Relaxed structures: Pmc21 ScAlN2(110) [wurtzite (10-10)] on Fd-3m Ge(110)

2 cells of ScAlN2(110) on 3 of Ge(110), with [1-10] along [1-1-2]; the film is strained by +2.1% and −0.7% in the plane and −1.1% along its normal. The learned potential PET-MAD placed the film on the substrate, for up to three pairs of terminations. DFT then relaxed up to 6 Å on each side of the interface, with the rest of the substrate held and the rest of the film rigid, and the same atoms of each slab alone.

The strained slab of Pmc21 ScAlN2(110) [wurtzite (10-10)] alone (28 Al, 56 N and 28 Sc atoms), relaxed in r2SCAN+rVV10:
112
Lattice="4.0008 5.658 0 -8.0016 5.658 0 0 0 32" pbc="T T F"
Sc -2.371 4.429 6.935
Sc -6.372 7.258 6.935
N 2.198 5.668 7.01
N -1.803 8.497 7.01
N -0.018 2.689 7.115
N -4.019 5.518 7.116
Al -0.442 7.404 7.35
Al -4.442 10.233 7.35
N -2.934 2.657 7.814
Sc 0.754 4.486 7.836
N -6.935 5.486 7.814
Sc -3.247 7.315 7.836
Al -1.358 1.6 7.859
Al -5.359 4.429 7.859
N -1.019 5.733 7.929
N -5.02 8.562 7.929
N -1.089 1.366 9.822
Sc -3.277 3.024 9.838
N -5.09 4.195 9.822
Sc -7.277 5.853 9.838
N 1.197 4.317 9.864
Al -1.345 5.964 9.85
N -2.804 7.146 9.864
Al -5.346 8.793 9.85
Sc -0.212 3.106 10.728
Sc -4.213 5.935 10.728
Al 1.636 5.905 10.735
N 0.037 6.927 10.667
Al -2.365 8.735 10.735
N -3.964 9.756 10.667
N -1.963 4.396 10.777
N -5.964 7.225 10.777
N 1.923 5.663 12.642
N -2.078 8.492 12.642
N 0.22 2.937 12.73
Al -2.301 4.59 12.674
N -3.781 5.766 12.73
Sc -0.28 7.276 12.663
Al -6.302 7.419 12.674
Sc -4.281 10.105 12.663
N -0.938 5.533 13.541
N -4.938 8.362 13.541
Sc -1.201 1.73 13.608
N -2.953 3.022 13.629
Al 0.663 4.533 13.598
Sc -5.202 4.559 13.608
N -6.953 5.851 13.629
Al -3.338 7.362 13.598
Al -3.26 3.233 15.538
N 0.964 4.307 15.506
Sc -1.239 5.92 15.527
Al -7.261 6.062 15.538
N -3.037 7.136 15.506
Sc -5.24 8.749 15.527
N -0.739 1.58 15.595
N -4.74 4.409 15.595
N -1.897 4.176 16.405
N -5.898 7.005 16.405
Al -0.296 3.176 16.463
Al -4.297 6.005 16.463
Sc 1.841 6.032 16.472
N 0.089 7.323 16.494
Sc -2.16 8.861 16.472
N -3.912 10.152 16.494
N 0.005 2.95 18.371
Sc -2.199 4.564 18.392
N -3.996 5.779 18.371
Sc -6.199 7.393 18.392
Al -0.219 7.535 18.402
Al -4.22 10.364 18.402
N 2.302 5.882 18.459
N -1.699 8.711 18.459
Al -1.256 1.82 19.327
N -2.856 2.82 19.27
Al -5.256 4.649 19.327
Sc 0.882 4.676 19.336
N -6.857 5.649 19.27
Sc -3.119 7.505 19.336
N -0.87 5.967 19.358
N -4.871 8.796 19.358
N -0.965 1.569 21.224
N -4.966 4.398 21.224
Sc -3.164 3.178 21.265
N 1.323 4.493 21.335
Sc -7.165 6.007 21.265
Al -1.182 6.154 21.264
N -2.677 7.322 21.335
Al -5.183 8.983 21.264
Al 1.769 6.118 22.149
N 0.167 7.099 22.141
Al -2.232 8.947 22.149
N -3.834 9.928 22.141
Sc -0.104 3.266 22.154
N -1.816 4.58 22.184
Sc -4.105 6.095 22.154
N -5.817 7.409 22.184
N 2.084 5.89 24.072
N -1.917 8.719 24.072
N 0.356 3.063 24.184
Al -2.122 4.749 24.151
N -3.645 5.892 24.184
Sc -0.143 7.457 24.168
Al -6.122 7.578 24.151
Sc -4.144 10.286 24.168
Al 0.707 4.787 24.65
Al -3.293 7.616 24.65
N -2.711 3.126 24.908
N -6.712 5.955 24.908
N -0.776 5.705 25.006
N -4.776 8.534 25.006
Sc -1.121 1.936 25.072
Sc -5.122 4.765 25.072
